Relaxed surfaces of Nb2Fe3Co (P63/mmc)

Miller indices refer to the conventional cell with roughly a = 4.8 Å, c = 8.0 Å. A slab's termination, or an adsorbate's site, needn't be the most stable one. Unless it was free, the lattice is the bulk crystal's, which may come from another functional.

A (0001) slab (4 Co, 12 Fe and 8 Nb atoms, net moment 36.9 μB), relaxed in r2SCAN with the first 8 atoms held:
24
Lattice="4.8839 0 0 -2.4419 4.2296 0 0 0 29.0341" pbc="T T F"
Co 0 0 11.777
Nb 0 2.82 12.217
Fe 1.234 0.713 13.75
Fe 3.65 0.713 13.75
Fe 2.442 2.804 13.75
Nb 0 2.82 15.284
Co 0 0 15.724
Nb 2.442 1.41 16.164
Nb 0 2.82 7.588
Co 0 0 7.818
Nb 2.442 1.41 8.386
Fe 0 1.419 9.806
Fe -1.213 3.52 9.806
Fe 1.213 3.52 9.806
Nb 2.442 1.41 11.31
Fe 0 1.426 17.698
Fe -1.207 3.516 17.698
Fe 1.207 3.516 17.698
Nb 2.442 1.41 19.174
Co 0 0 19.676
Nb 0 2.82 20.151
Fe 1.232 0.712 21.595
Fe 3.651 0.712 21.595
Fe 2.442 2.807 21.595

A (10-10) slab (6 Co, 18 Fe and 12 Nb atoms, net moment 53.6 μB), relaxed in r2SCAN:
36
Lattice="4.8839 0 0 0 7.8936 0 0 0 26.0897" pbc="T T F"
Fe 2.442 5.92 7.343
Nb 0 4.456 7.613
Nb 0 7.385 7.613
Fe 1.179 1.973 8.09
Fe 3.705 1.973 8.09
Co 2.442 3.956 8.726
Co 2.442 7.885 8.726
Fe 1.217 5.92 9.579
Fe 3.667 5.92 9.579
Nb 0 0.458 10.231
Fe 2.442 1.973 10.224
Nb 0 3.488 10.231
Nb 2.442 4.384 11.619
Fe 0 5.92 11.649
Nb 2.442 7.457 11.619
Fe 1.236 1.973 12.332
Fe 3.648 1.973 12.332
Co 0 0 13.045
Co 0 3.947 13.045
Fe 1.236 5.92 13.758
Fe 3.648 5.92 13.758
Fe 0 1.973 14.441
Nb 2.442 0.437 14.471
Nb 2.442 3.51 14.471
Nb 0 4.405 15.859
Fe 2.442 5.92 15.866
Nb 0 7.435 15.859
Fe 1.217 1.973 16.51
Fe 3.667 1.973 16.51
Co 2.442 0.009 17.363
Co 2.442 3.938 17.363
Fe 1.179 5.92 17.999
Fe 3.705 5.92 17.999
Nb 0 0.509 18.477
Nb 0 3.438 18.477
Fe 2.442 1.973 18.747

A (10-12) slab (8 Co, 24 Fe and 16 Nb atoms, net moment 70.8 μB), relaxed in r2SCAN:
48
Lattice="4.8839 0 0 0 11.5701 0 0 0 26.0043" pbc="T T F"
Nb 0 2.953 7.678
Fe 1.242 0.43 7.759
Fe 3.642 0.43 7.759
Fe 0 5.839 8.224
Nb 2.442 9.483 8.232
Co 0 8.122 8.637
Co 2.442 2.299 8.654
Fe 0 10.471 9.112
Nb 2.442 6.731 9.305
Fe 1.219 4.201 9.575
Fe 3.664 4.201 9.575
Nb 0 1.568 10.01
Nb 2.442 11.497 10.299
Fe 1.23 8.899 10.605
Fe 3.654 8.899 10.605
Nb 0 6.325 10.942
Fe 2.442 2.628 11.082
Co 2.442 4.989 11.538
Co 0 10.762 11.571
Fe 2.442 7.368 12.015
Nb 0 3.659 12.199
Fe 1.232 1.072 12.522
Fe 3.652 1.072 12.522
Nb 2.442 10.048 12.847
Nb 0 8.402 13.157
Fe 1.21 5.808 13.482
Fe 3.674 5.808 13.482
Nb 2.442 3.221 13.806
Fe 0 11.081 13.989
Co 2.442 7.688 14.433
Co 0 1.891 14.467
Fe 0 4.251 14.922
Nb 2.442 0.554 15.063
Fe 1.212 9.55 15.4
Fe 3.672 9.55 15.4
Nb 0 6.953 15.705
Nb 2.442 5.311 15.994
Fe 1.223 2.678 16.429
Fe 3.661 2.678 16.429
Nb 0 0.148 16.699
Fe 2.442 7.978 16.892
Co 0 4.58 17.351
Co 2.442 10.328 17.367
Fe 2.442 1.041 17.78
Nb 0 8.966 17.772
Fe 1.2 6.449 18.245
Fe 3.684 6.449 18.245
Nb 2.442 3.926 18.327

A (10-11) slab (6 Co, 18 Fe and 12 Nb atoms, net moment 55.2 μB), relaxed in r2SCAN with the first 15 atoms held:
36
Lattice="4.8839 0 0 2.4419 8.9554 0 0 0 25.439" pbc="T T F"
Nb 4.884 0.427 10.593
Fe 1.208 2.884 11.118
Fe 3.676 2.884 11.118
Co 2.442 4.96 11.422
Fe 3.676 7.036 11.726
Fe 6.091 7.036 11.726
Nb 2.442 0.538 12.251
Nb 4.884 4.682 12.873
Fe 4.884 1.896 12.962
Co 2.442 8.439 13.286
Fe 2.442 6.026 13.61
Nb 2.442 3.24 13.699
Nb 4.884 7.385 14.321
Fe 1.234 0.887 14.846
Fe 3.65 0.887 14.846
Fe 3.693 4.836 7.435
Fe 6.075 4.836 7.435
Co 4.884 6.897 7.844
Fe 1.193 0.079 8.004
Fe 3.691 0.079 8.004
Nb 4.884 2.564 8.62
Nb 2.442 6.713 9.061
Fe 2.442 3.869 9.194
Co 2.442 1.492 9.503
Fe 4.884 8.044 9.883
Nb 4.884 5.247 10.001
Co 4.884 2.983 15.149
Fe 3.66 5.036 15.432
Fe 6.107 5.036 15.432
Nb 2.442 7.531 16.008
Nb 2.442 2.713 16.539
Fe 4.884 8.8 16.797
Co 4.884 6.417 17.002
Nb 4.884 1.24 17.224
Fe 4.884 3.952 17.405
Nb 2.442 5.414 17.712

A (11-20) slab (10 Co, 30 Fe and 20 Nb atoms, net moment 90.3 μB), relaxed in r2SCAN with the first 24 atoms held:
60
Lattice="7.8936 0 0 0 8.4591 0 0 0 25.7821" pbc="T T F"
Nb 0.44 1.41 11.066
Nb 3.507 1.41 11.066
Fe 5.92 2.804 11.066
Co 0 4.23 11.066
Co 3.947 4.23 11.066
Fe 1.973 5.655 11.066
Nb 4.387 7.049 11.066
Nb 7.453 7.049 11.066
Fe 5.92 0.713 12.274
Fe 1.973 3.517 12.301
Fe 5.92 4.942 12.301
Fe 1.973 7.746 12.274
Co 0 0 13.508
Co 3.947 0 13.508
Fe 1.973 1.425 13.508
Nb 4.387 2.82 13.508
Nb 7.453 2.82 13.508
Nb 0.44 5.639 13.508
Nb 3.507 5.639 13.508
Fe 5.92 7.034 13.508
Fe 5.92 0.713 14.743
Fe 1.973 3.517 14.716
Fe 5.92 4.942 14.716
Fe 1.973 7.746 14.743
Fe 5.92 0.939 7.433
Fe 1.973 3.849 7.445
Fe 5.92 4.61 7.445
Fe 1.973 7.521 7.433
Co 0 0 8.557
Co 3.947 0 8.557
Fe 1.973 1.428 8.562
Fe 5.92 7.031 8.562
Nb 4.359 2.787 8.703
Nb 7.482 2.787 8.703
Nb 0.412 5.672 8.703
Nb 3.535 5.672 8.703
Fe 5.92 0.673 9.843
Fe 1.973 3.529 9.789
Fe 5.92 4.93 9.789
Fe 1.973 7.787 9.843
Fe 5.92 2.841 15.933
Co 0 4.23 15.917
Co 3.947 4.23 15.917
Fe 1.973 5.618 15.933
Nb 0.47 1.427 15.964
Nb 3.476 1.427 15.964
Nb 4.417 7.032 15.964
Nb 7.423 7.032 15.964
Fe 5.92 0.786 17.216
Fe 1.973 7.673 17.216
Fe 1.973 3.517 17.317
Fe 5.92 4.942 17.317
Co 0 0 18.172
Co 3.947 0 18.172
Nb 4.381 2.837 18.224
Nb 7.46 2.837 18.224
Nb 0.434 5.622 18.224
Nb 3.513 5.622 18.224
Fe 1.973 1.404 18.447
Fe 5.92 7.055 18.447

A (20-21) slab (12 Co, 36 Fe and 24 Nb atoms, net moment 108.8 μB), relaxed in r2SCAN with the first 26 atoms held:
72
Lattice="4.8839 0 0 2.4419 16.3441 0 0 0 26.5821" pbc="T T F"
Nb 4.884 6.47 11.021
Co 2.442 2.718 11.475
Nb 2.442 15.31 11.93
Fe 2.442 0.443 12.342
Fe 3.676 8.621 12.319
Fe 6.091 8.621 12.319
Nb 4.884 11.133 12.27
Co 2.442 6.53 12.497
Nb 4.884 1.928 12.723
Fe 1.208 4.44 12.675
Fe 3.676 4.44 12.675
Fe 2.442 12.618 12.652
Nb 4.884 14.095 13.064
Co 2.442 10.343 13.518
Nb 4.884 6.591 13.973
Nb 2.442 2.413 14.313
Fe 2.442 8.068 14.384
Fe 3.676 16.246 14.362
Fe 6.091 16.246 14.362
Co 2.442 14.155 14.54
Fe 4.884 3.898 14.695
Fe 3.676 12.064 14.717
Fe 6.091 12.064 14.717
Nb 4.884 9.553 14.766
Nb 2.442 5.375 15.107
Co 4.884 1.623 15.561
Co 4.884 3.7 7.631
Nb 2.442 0.126 8.053
Fe 4.884 1.457 8.185
Fe 3.639 9.736 8.26
Fe 6.128 9.736 8.26
Nb 2.442 12.247 8.381
Co 4.884 7.61 8.507
Fe 4.884 13.779 8.49
Fe 1.203 5.528 8.627
Fe 3.681 5.528 8.627
Nb 2.442 2.998 8.671
Nb 2.442 15.16 9.05
Co 4.884 11.487 9.348
Nb 2.442 7.703 9.782
Nb 4.884 3.508 10.216
Fe 1.203 0.991 10.285
Fe 3.681 0.991 10.285
Fe 4.884 9.179 10.288
Co 4.884 15.223 10.462
Fe 2.442 4.991 10.612
Fe 3.658 13.158 10.642
Fe 6.11 13.158 10.642
Nb 2.442 10.634 10.7
Nb 4.884 14.204 16.022
Nb 2.442 10.051 16.343
Fe 1.229 7.527 16.397
Fe 3.654 7.527 16.397
Fe 2.442 15.678 16.444
Co 4.884 5.462 16.584
Fe 1.244 3.352 16.74
Fe 3.64 3.352 16.74
Fe 4.884 11.502 16.745
Nb 2.442 0.837 16.788
Nb 2.442 12.983 17.237
Co 4.884 9.207 17.696
Nb 2.442 5.485 17.969
Nb 4.884 1.409 18.256
Fe 3.692 15.244 18.433
Fe 6.075 15.244 18.433
Fe 4.884 6.923 18.548
Co 4.884 13.116 18.488
Nb 2.442 8.452 18.648
Fe 2.442 2.782 18.798
Fe 3.636 10.978 18.783
Fe 6.132 10.978 18.783
Nb 4.884 4.239 19.003

A (10-13) slab (10 Co, 30 Fe and 20 Nb atoms, net moment 92.1 μB), relaxed in r2SCAN with the first 20 atoms held:
60
Lattice="4.8839 0 0 2.4419 14.9437 0 0 0 25.7565" pbc="T T F"
Nb 2.442 10.388 10.743
Fe 3.65 13 10.923
Fe 6.118 13 10.923
Nb 2.442 0.655 11.112
Fe 4.884 4.337 11.664
Co 2.442 7.761 11.858
Fe 4.884 11.185 12.053
Nb 2.442 14.867 12.605
Fe 1.234 2.522 12.793
Fe 3.65 2.522 12.793
Nb 2.442 5.134 12.974
Nb 4.884 6.796 12.977
Co 4.884 13.437 12.975
Fe 3.676 9.409 13.158
Fe 6.091 9.409 13.158
Nb 2.442 12.007 13.346
Fe 2.442 0.746 13.898
Co 4.884 4.17 14.093
Fe 2.442 7.593 14.287
Nb 4.884 11.275 14.839
Co 2.442 14.75 7.523
Fe 2.442 3.575 7.655
Nb 4.884 7.127 8.338
Fe 3.673 9.709 8.32
Fe 6.095 9.709 8.32
Co 2.442 5.717 8.493
Nb 2.442 12.323 8.622
Nb 4.884 14.057 8.643
Fe 1.24 1.668 8.651
Fe 3.644 1.668 8.651
Nb 4.884 4.26 8.883
Fe 2.442 7.955 9.373
Co 4.884 11.382 9.501
Fe 2.442 14.808 9.808
Nb 2.442 3.503 10.401
Fe 1.215 6.119 10.563
Fe 3.669 6.119 10.563
Co 4.884 2.095 10.729
Nb 4.884 8.737 10.727
Fe 3.651 13.874 15.02
Fe 6.116 13.874 15.02
Nb 4.884 1.541 15.187
Nb 2.442 3.192 15.222
Co 2.442 9.848 15.226
Fe 1.228 5.806 15.387
Fe 3.656 5.806 15.387
Nb 4.884 8.406 15.531
Fe 2.442 12.09 16.225
Co 2.442 0.54 16.448
Fe 4.884 3.975 16.575
Nb 2.442 7.657 17.065
Fe 3.688 10.245 17.259
Fe 6.08 10.245 17.259
Nb 4.884 12.807 17.258
Nb 2.442 14.59 17.279
Co 4.884 6.21 17.46
Fe 1.23 2.223 17.624
Fe 3.654 2.223 17.624
Nb 2.442 4.794 17.615
Fe 4.884 8.347 18.289

A (11-22) slab (12 Co, 36 Fe and 24 Nb atoms, net moment 108.2 μB), relaxed in r2SCAN with the first 24 atoms held:
72
Lattice="8.4591 0 0 0 9.2824 0 0 0 26.433" pbc="T T F"
Fe 1.425 2.465 11.543
Fe 2.804 7.106 11.543
Nb 5.639 3.769 12.35
Nb 7.049 8.41 12.35
Fe 3.517 1.83 12.57
Fe 7.746 1.815 12.593
Co 0 4.143 12.582
Fe 0.713 6.471 12.57
Fe 4.942 6.457 12.593
Co 4.23 8.784 12.582
Nb 2.82 4.517 12.813
Nb 1.41 9.159 12.813
Fe 5.655 1.18 13.62
Fe 7.034 5.821 13.62
Nb 1.41 2.484 14.427
Nb 2.82 7.125 14.427
Fe 7.746 0.545 14.647
Fe 4.942 5.186 14.647
Fe 3.517 0.531 14.67
Co 4.23 2.858 14.658
Fe 0.713 5.172 14.67
Co 0 7.499 14.658
Nb 7.049 3.233 14.89
Nb 5.639 7.874 14.89
Fe 2.821 0.441 7.447
Fe 1.408 5.083 7.447
Nb 6.981 1.703 8.384
Fe 3.536 4.435 8.385
Fe 7.801 4.36 8.403
Nb 5.708 6.344 8.384
Fe 4.888 9.002 8.403
Fe 0.693 9.076 8.385
Co 4.203 2.028 8.469
Co 0.027 6.67 8.469
Nb 1.479 2.516 8.689
Nb 2.75 7.157 8.689
Fe 5.655 3.758 9.396
Fe 7.034 8.4 9.396
Nb 2.817 0.401 10.283
Nb 1.412 5.042 10.283
Co 0.018 0.784 10.491
Fe 3.538 3.109 10.521
Fe 7.742 3.117 10.482
Co 4.211 5.425 10.491
Fe 0.691 7.75 10.521
Fe 4.946 7.758 10.482
Nb 5.642 1.177 10.783
Nb 7.046 5.818 10.783
Fe 2.821 4.535 15.696
Fe 1.409 9.176 15.696
Nb 5.639 1.172 16.467
Nb 7.05 5.813 16.467
Co 0.004 1.588 16.741
Fe 0.704 3.886 16.717
Co 4.226 6.229 16.741
Fe 3.525 8.527 16.717
Fe 4.961 3.87 16.775
Fe 7.728 8.512 16.775
Nb 2.827 1.953 16.963
Nb 1.402 6.594 16.963
Fe 7.032 3.235 17.855
Fe 5.657 7.876 17.855
Nb 2.822 4.558 18.426
Nb 1.408 9.199 18.426
Co 4.135 0.341 18.654
Co 0.094 4.982 18.654
Nb 6.954 0.689 18.844
Fe 0.762 2.518 18.845
Nb 5.734 5.33 18.844
Fe 3.468 7.159 18.845
Fe 4.844 2.602 18.872
Fe 7.845 7.243 18.872

A (21-30) slab (14 Co, 42 Fe and 28 Nb atoms, net moment 127.2 μB), relaxed in r2SCAN:
84
Lattice="7.8936 0 0 0 12.9216 0 0 0 25.4375" pbc="T T F"
Fe 5.92 5.356 7.488
Nb 4.43 11.902 7.634
Nb 7.41 11.902 7.634
Fe 1.973 4.476 7.659
Fe 1.973 10.598 7.662
Fe 5.92 1.396 8.12
Co 0.009 9.268 8.051
Co 3.938 9.268 8.051
Fe 5.92 7.838 8.173
Fe 1.973 12.868 8.402
Nb 0.408 6.499 8.56
Nb 3.539 6.499 8.56
Fe 5.92 10.119 9
Nb 4.388 3.676 9.057
Nb 7.453 3.676 9.057
Fe 1.973 2.344 9.167
Fe 1.973 8.717 9.232
Co 0 0.937 9.428
Co 3.947 0.937 9.428
Fe 5.92 6.003 9.75
Fe 5.92 12.422 9.828
Fe 1.973 4.612 10.011
Nb 0.471 11.063 10.065
Nb 3.476 11.063 10.065
Fe 5.92 1.836 10.57
Nb 4.396 8.294 10.615
Nb 7.445 8.294 10.615
Fe 1.973 0.484 10.818
Fe 1.973 6.937 10.873
Co 3.949 5.534 11.131
Co 7.892 5.534 11.131
Fe 5.92 4.132 11.38
Fe 5.92 10.604 11.394
Nb 0.446 2.784 11.643
Nb 3.501 2.784 11.643
Fe 1.973 9.214 11.655
Nb 4.391 0.013 12.158
Nb 7.449 0.013 12.158
Fe 5.92 6.457 12.211
Fe 1.973 11.562 12.437
Fe 1.973 5.081 12.476
Co 0 10.153 12.719
Co 3.947 10.153 12.719
Fe 5.92 2.303 12.962
Fe 5.92 8.743 13
Fe 1.973 0.926 13.227
Nb 0.445 7.371 13.28
Nb 3.502 7.371 13.28
Nb 4.392 4.599 13.794
Nb 7.448 4.599 13.794
Fe 5.92 11.091 13.783
Fe 1.973 9.702 14.043
Fe 1.973 3.251 14.057
Co 0.002 1.849 14.307
Co 3.945 1.849 14.307
Fe 5.92 0.447 14.565
Fe 5.92 6.899 14.619
Nb 0.449 12.011 14.823
Nb 3.498 12.011 14.823
Fe 1.973 5.548 14.868
Fe 5.92 2.771 15.426
Nb 4.418 9.242 15.373
Nb 7.422 9.242 15.373
Fe 1.973 7.883 15.61
Fe 1.973 1.381 15.688
Co 0 6.447 16.009
Co 3.947 6.447 16.009
Fe 5.92 11.588 16.206
Fe 5.92 5.04 16.27
Nb 0.441 3.708 16.381
Nb 3.506 3.708 16.381
Fe 1.973 10.186 16.437
Nb 4.354 0.885 16.878
Nb 7.486 0.885 16.878
Fe 5.92 7.438 17.036
Fe 1.973 5.988 17.317
Fe 1.973 12.467 17.264
Co 3.955 11.037 17.386
Co 7.885 11.037 17.386
Fe 5.92 2.907 17.778
Nb 0.483 8.403 17.803
Nb 3.463 8.403 17.803
Fe 5.92 9.708 17.775
Fe 1.973 2.027 17.949

A (20-23) slab (14 Co, 42 Fe and 28 Nb atoms, net moment 125.8 μB), relaxed in r2SCAN with the first 36 atoms held:
84
Lattice="4.8839 0 0 2.4419 20.2544 0 0 0 26.9983" pbc="T T F"
Nb 4.884 14.415 11.094
Co 2.442 3.503 11.368
Nb 2.442 8.003 11.366
Nb 4.884 19.258 11.369
Nb 2.442 12.845 11.641
Fe 1.208 5.488 12.048
Fe 3.676 5.488 12.048
Fe 2.442 15.6 12.066
Co 2.442 18.031 12.192
Fe 4.884 0.208 12.317
Fe 3.65 10.321 12.335
Fe 6.118 10.321 12.335
Nb 4.884 2.963 12.742
Nb 4.884 7.806 13.017
Co 4.884 12.305 13.016
Nb 4.884 16.805 13.015
Nb 2.442 1.393 13.29
Fe 2.442 4.148 13.715
Fe 3.65 14.29 13.697
Fe 6.118 14.29 13.697
Co 2.442 6.579 13.84
Fe 2.442 9.01 13.965
Fe 3.676 19.123 13.983
Fe 6.091 19.123 13.983
Nb 2.442 11.765 14.391
Co 4.884 0.853 14.664
Nb 4.884 5.353 14.663
Nb 2.442 16.608 14.665
Nb 4.884 10.196 14.938
Fe 1.234 2.838 15.345
Fe 3.65 2.838 15.345
Fe 4.884 12.951 15.363
Co 4.884 15.382 15.488
Fe 1.208 7.671 15.632
Fe 3.676 7.671 15.632
Fe 4.884 17.813 15.614
Fe 1.199 4.081 7.445
Fe 3.685 4.081 7.445
Co 4.884 6.048 8.209
Nb 4.884 1.683 8.297
Nb 4.884 15.459 8.627
Fe 1.25 8.129 8.76
Fe 3.634 8.129 8.76
Fe 4.884 18.363 8.766
Co 2.442 0.419 8.862
Fe 2.442 2.832 9
Fe 3.637 12.963 9.06
Fe 6.131 12.963 9.06
Nb 2.442 5.654 9.373
Co 2.442 14.952 9.674
Nb 2.442 19.408 9.721
Nb 2.442 10.47 9.798
Nb 4.884 4.039 10.025
Fe 4.884 6.819 10.421
Fe 3.662 16.958 10.354
Fe 6.106 16.958 10.354
Co 4.884 9.259 10.486
Fe 4.884 11.638 10.62
Fe 1.215 1.501 10.703
Fe 3.669 1.501 10.703
Nb 2.442 0.329 16.024
Co 2.442 9.67 16.316
Nb 2.442 14.136 16.301
Nb 2.442 5.152 16.356
Nb 2.442 18.994 16.547
Fe 4.884 1.514 17.049
Fe 3.668 11.628 16.954
Fe 6.1 11.628 16.954
Co 4.884 3.925 17.196
Fe 4.884 6.291 17.334
Fe 3.658 16.437 17.321
Fe 6.109 16.437 17.321
Nb 4.884 9.156 17.628
Nb 2.442 2.643 17.796
Nb 2.442 7.534 18.015
Nb 4.884 13.997 17.983
Co 4.884 18.448 17.986
Fe 1.242 0.186 18.595
Fe 3.642 0.186 18.595
Fe 2.442 10.182 18.702
Co 2.442 12.702 18.711
Fe 2.442 15.022 18.95
Nb 2.442 17.941 19.031
Nb 4.884 11.584 19.247

A (11-21) slab (10 Co, 30 Fe and 20 Nb atoms, net moment 90.2 μB), relaxed in r2SCAN with the first 22 atoms held:
60
Lattice="8.4591 0 0 4.2296 8.2627 0 0 0 26.3142" pbc="T T F"
Nb 9.869 3.469 11.019
Fe 0.713 0.807 11.46
Fe 4.942 0.799 11.485
Fe 5.655 4.934 11.473
Nb 9.869 6.399 11.926
Co 4.23 6.819 12.056
Nb 7.049 7.24 12.186
Fe 7.034 0.442 12.639
Fe 7.746 4.577 12.626
Fe 3.517 4.569 12.652
Nb 2.82 1.907 13.092
Co 8.459 2.327 13.222
Nb 5.639 2.748 13.352
Fe 0.713 0.077 13.818
Fe 4.942 0.085 13.793
Fe 9.884 4.212 13.805
Nb 5.639 5.677 14.258
Co 8.459 6.098 14.389
Nb 11.279 6.518 14.519
Fe 7.746 3.848 14.985
Fe 3.517 3.856 14.959
Fe 7.034 7.983 14.972
Co 4.439 8.177 7.665
Nb 2.949 0.659 7.863
Fe 7.077 1.932 7.97
Fe 3.685 5.94 7.987
Fe 7.508 6.071 8.017
Nb 2.732 3.373 8.536
Co 8.409 3.826 8.589
Nb 5.612 4.118 8.81
Fe 4.963 1.564 9.101
Fe 9.171 1.571 9.123
Fe 9.88 5.677 9.083
Nb 5.626 7.097 9.648
Co 8.472 7.53 9.693
Nb 11.194 8.003 9.7
Fe 2.816 1.163 10.339
Fe 3.502 5.311 10.278
Fe 7.77 5.291 10.32
Nb 7.037 2.581 10.77
Co 4.22 3.05 10.916
Nb 7.035 1.176 15.425
Co 4.232 1.597 15.529
Nb 1.413 2.043 15.665
Fe 5.646 3.476 16.108
Fe 4.91 7.63 16.124
Fe 9.183 7.596 16.181
Nb 9.935 4.897 16.644
Co 4.196 5.386 16.748
Nb 7.052 5.84 16.746
Fe 3.465 3.076 17.335
Fe 7.729 3.2 17.374
Fe 11.257 7.218 17.367
Nb 2.848 0.545 17.651
Co 8.527 0.893 17.816
Nb 5.724 1.246 17.904
Fe 9.811 2.798 18.443
Fe 8.916 6.768 18.378
Fe 5.155 6.867 18.417
Nb 5.473 3.983 18.532

A (11-23) slab (12 Co, 36 Fe and 24 Nb atoms, net moment 108.2 μB), relaxed in r2SCAN with the first 29 atoms held:
72
Lattice="8.4591 0 0 4.2296 10.7693 0 0 0 25.2199" pbc="T T F"
Fe 5.655 2.678 10.522
Fe 4.942 8.054 10.532
Fe 9.172 8.072 10.513
Nb 7.049 10.017 10.67
Co 4.23 10.34 10.97
Nb 9.869 10.663 11.269
Fe 3.517 1.839 11.427
Fe 7.746 1.857 11.407
Fe 7.034 7.232 11.417
Nb 9.869 3.802 11.565
Co 4.23 4.125 11.865
Nb 7.049 4.447 12.164
Fe 1.425 1.017 12.312
Fe 4.942 6.411 12.302
Fe 9.172 6.393 12.322
Nb 11.279 8.356 12.46
Co 8.459 8.679 12.76
Nb 5.639 9.001 13.059
Fe 3.517 0.196 13.197
Fe 7.746 0.177 13.217
Fe 2.804 5.571 13.207
Nb 5.639 2.141 13.355
Co 8.459 2.464 13.655
Nb 2.82 2.786 13.954
Fe 4.942 4.732 14.112
Fe 9.172 4.75 14.092
Fe 9.884 10.125 14.102
Nb 7.049 6.695 14.25
Co 4.23 7.018 14.55
Co 8.429 2.628 7.607
Fe 7.064 10.601 7.843
Fe 3.632 5.227 7.927
Fe 7.609 5.237 7.905
Nb 5.532 3.027 8.028
Nb 9.953 7.091 8.184
Co 4.323 7.44 8.332
Fe 9.868 4.321 8.663
Nb 7.041 7.91 8.673
Fe 9.166 9.691 8.682
Fe 4.953 9.784 8.703
Nb 7.046 0.857 8.971
Co 4.206 1.174 9.118
Nb 1.486 1.584 9.479
Fe 3.47 3.502 9.586
Fe 7.743 3.498 9.608
Fe 11.274 8.883 9.574
Nb 5.638 5.479 9.773
Co 8.445 5.778 10.037
Nb 2.803 6.106 10.439
Nb 9.872 7.345 14.83
Fe 7.037 3.905 14.964
Fe 7.748 9.28 15.005
Fe 11.994 9.298 14.979
Nb 1.423 0.472 15.064
Co 4.245 0.831 15.478
Nb 7.044 1.114 15.744
Fe 9.229 3.068 15.927
Fe 5.645 8.475 15.947
Fe 4.944 3.141 15.988
Nb 2.765 4.984 16.006
Co 8.493 5.417 16.379
Nb 5.65 5.765 16.506
Fe 2.838 2.241 16.831
Fe 3.503 7.571 16.795
Fe 7.756 7.667 16.829
Nb 9.896 9.437 16.828
Co 4.141 9.92 17.185
Nb 6.952 10.274 17.319
Nb 7.196 3.589 17.451
Fe 5.156 1.281 17.569
Fe 0.578 1.351 17.591
Fe 9.859 6.759 17.646
